Computed properties of Sc3GaSe4Te2 (C2)

This crystal was built from Sc2Se2Te (Immm; itself a constructed crystal) by replacing 25% of the Sc by Ga in an ordered pattern.

Method
We optimised the atoms and lattice with plane-wave PBEsol in our DFT code, keeping the symmetry. We then ran the hybrid HSE06 (our DFT code) on the result. For comparison we relaxed it with the machine-learned potential PET-OMAD-S.

Computing times, on virtual CPUs of a shared AMD EPYC server
Method | k-points | One run
PBEsol (our DFT code) | 5×5×5 | 91 s on 1 CPU
r2SCAN (VASP) | 5×5×5 | not given
HSE06 (our DFT code) | 5×5×5 | 91 s on 6 CPUs
HSE12s (our DFT code) | 5×5×5 | 98 s on 6 CPUs
PET-OMAD-S | n/a | under 1 s on 1 CPU
One run is the wall time to compute the 10-atom cell from scratch, at fixed geometry with those k-points, plus any analysis of its bands, orbitals and charges, which differs between methods.

A machine-learned potential finds that this structure, once disturbed, distorts and gains at least 13 meV per atom. Spin-orbit coupling is left out of the properties listed below, though the crystal holds Te.

Properties
Property | Method and value
Band gap (eV) | PBEsol gives 0.06, HSE06 gives 0.64
Formation energy (eV/atom) | PBEsol gives −1.170, PET-OMAD-S gives −1.173
Volume per atom (Å³) | PBEsol gives 25.72, PET-OMAD-S gives 25.73
Bulk modulus (GPa) | PBEsol gives 42, PET-OMAD-S gives 39
Harmonic-mean electron mass (m_e) | HSE06 gives 0.255
Harmonic-mean hole mass (m_e) | HSE06 gives 0.23

The PBEsol gap is so narrow that the bands may be crossed or inverted. BEEF-vdW in the program VASP disagrees on the volume per atom, giving 27.60 Å³.

Stability
At 0 K, PBEsol finds no imaginary vibration at the zone centre.

Structure
{"space_group": "C2 (No. 5)", "abc_angstrom": [6.604, 12.393, 6.604], "angles": [90, 107.87, 90], "sites": [["Ga", "2b", 0, 0.673, 0.5], ["Sc", "2a", 0, 0.1685, 0], ["Sc", "2a", 0, 0.8338, 0], ["Sc", "2b", 0, 0.3278, 0.5], ["Se", "4c", 0.2628, 0.3117, 0.2617], ["Se", "4c", 0.2487, 0.6851, 0.2478], ["Te", "4c", 0.2736, 0.0017, 0.2407]]}